Relaxed structures: CdAlAsSe

Biaxial strain was applied to CdAlAsSe in the (0001) plane. Positive strain is tensile. Indices refer to the conventional cell of the ordered crystal (R3m). The atoms and the rest of the lattice relaxed, so that the only stress is the imposed one.

CdAlAsSe (R3m), relaxed in SCAN (VASP):
{"group": "R3m", "cell": {"a": 4.119, "c": 20.657}, "sites": [["Al", "3a", 0, 0, 0.4941], ["As", "3a", 0, 0, 0.1258], ["Cd", "3a", 0, 0, 0.0002], ["Se", "3a", 0, 0, 0.6111]]}

CdAlAsSe (R3m), -1% biaxial strain in the (0001) plane, relaxed in r2SCAN (VASP):
{"group": "R3m", "cell": {"a": 4.079, "c": 20.866}, "sites": [["Al", "3a", 0, 0, 0.4944], ["As", "3a", 0, 0, 0.1256], ["Cd", "3a", 0, 0, 0.0011], ["Se", "3a", 0, 0, 0.6102]]}

CdAlAsSe (R3m), -1% biaxial strain in the (0001) plane, relaxed in PBEsol (Quantum ESPRESSO):
{"group": "R3m", "cell": {"a": 4.074, "c": 20.737}, "sites": [["Al", "3a", 0, 0, 0.5056], ["As", "3a", 0, 0, 0.8748], ["Cd", "3a", 0, 0, 0.9995], ["Se", "3a", 0, 0, 0.3888]]}

CdAlAsSe (R3m), -1% biaxial strain in the (0001) plane, relaxed in SCAN (VASP):
{"group": "R3m", "cell": {"a": 4.078, "c": 20.794}, "sites": [["Al", "3a", 0, 0, 0.4943], ["As", "3a", 0, 0, 0.1254], ["Cd", "3a", 0, 0, 0.0011], ["Se", "3a", 0, 0, 0.6105]]}

CdAlAsSe (R3m), -2% biaxial strain in the (0001) plane, relaxed in r2SCAN (VASP):
{"group": "R3m", "cell": {"a": 4.038, "c": 20.997}, "sites": [["Al", "3a", 0, 0, 0.4947], ["As", "3a", 0, 0, 0.1252], ["Cd", "3a", 0, 0, 0.0017], ["Se", "3a", 0, 0, 0.6097]]}

CdAlAsSe (R3m), -2% biaxial strain in the (0001) plane, relaxed in PBEsol (Quantum ESPRESSO):
{"group": "R3m", "cell": {"a": 4.033, "c": 20.878}, "sites": [["Al", "3a", 0, 0, 0.4947], ["As", "3a", 0, 0, 0.1247], ["Cd", "3a", 0, 0, 0.0012], ["Se", "3a", 0, 0, 0.6107]]}

CdAlAsSe (R3m), -2% biaxial strain in the (0001) plane, relaxed in SCAN (VASP):
{"group": "R3m", "cell": {"a": 4.037, "c": 20.936}, "sites": [["Al", "3a", 0, 0, 0.5054], ["As", "3a", 0, 0, 0.875], ["Cd", "3a", 0, 0, 0.998], ["Se", "3a", 0, 0, 0.3902]]}

CdAlAsSe (R3m), -3% biaxial strain in the (0001) plane, relaxed in r2SCAN (VASP):
{"group": "R3m", "cell": {"a": 3.997, "c": 21.131}, "sites": [["Al", "3a", 0, 0, 0.5049], ["As", "3a", 0, 0, 0.8753], ["Cd", "3a", 0, 0, 0.9977], ["Se", "3a", 0, 0, 0.3908]]}

CdAlAsSe (R3m), -3% biaxial strain in the (0001) plane, relaxed in PBEsol (Quantum ESPRESSO):
{"group": "R3m", "cell": {"a": 3.992, "c": 21.022}, "sites": [["Al", "3a", 0, 0, 0.4951], ["As", "3a", 0, 0, 0.1243], ["Cd", "3a", 0, 0, 0.0018], ["Se", "3a", 0, 0, 0.6101]]}

CdAlAsSe (R3m), -3% biaxial strain in the (0001) plane, relaxed in SCAN (VASP):
{"group": "R3m", "cell": {"a": 3.996, "c": 21.061}, "sites": [["Al", "3a", 0, 0, 0.4949], ["As", "3a", 0, 0, 0.1246], ["Cd", "3a", 0, 0, 0.0026], ["Se", "3a", 0, 0, 0.6093]]}

CdAlAsSe (R3m), -3% biaxial strain in the (0001) plane, other dimensions held, relaxed in r2SCAN (VASP):
{"group": "R3m", "cell": {"a": 3.997, "c": 20.737}, "sites": [["Al", "3a", 0, 0, 0.5055], ["As", "3a", 0, 0, 0.8748], ["Cd", "3a", 0, 0, 0.9981], ["Se", "3a", 0, 0, 0.3903]]}

CdAlAsSe (R3m), -3% biaxial strain in the (0001) plane, other dimensions held, relaxed in PBEsol (Quantum ESPRESSO):
{"group": "R3m", "cell": {"a": 3.992, "c": 20.598}, "sites": [["Al", "3a", 0, 0, 0.4945], ["As", "3a", 0, 0, 0.1249], ["Cd", "3a", 0, 0, 0.0013], ["Se", "3a", 0, 0, 0.6106]]}

CdAlAsSe (R3m), -3% biaxial strain in the (0001) plane, other dimensions held, relaxed in SCAN (VASP):
{"group": "R3m", "cell": {"a": 3.996, "c": 20.657}, "sites": [["Al", "3a", 0, 0, 0.4943], ["As", "3a", 0, 0, 0.1251], ["Cd", "3a", 0, 0, 0.0021], ["Se", "3a", 0, 0, 0.6098]]}
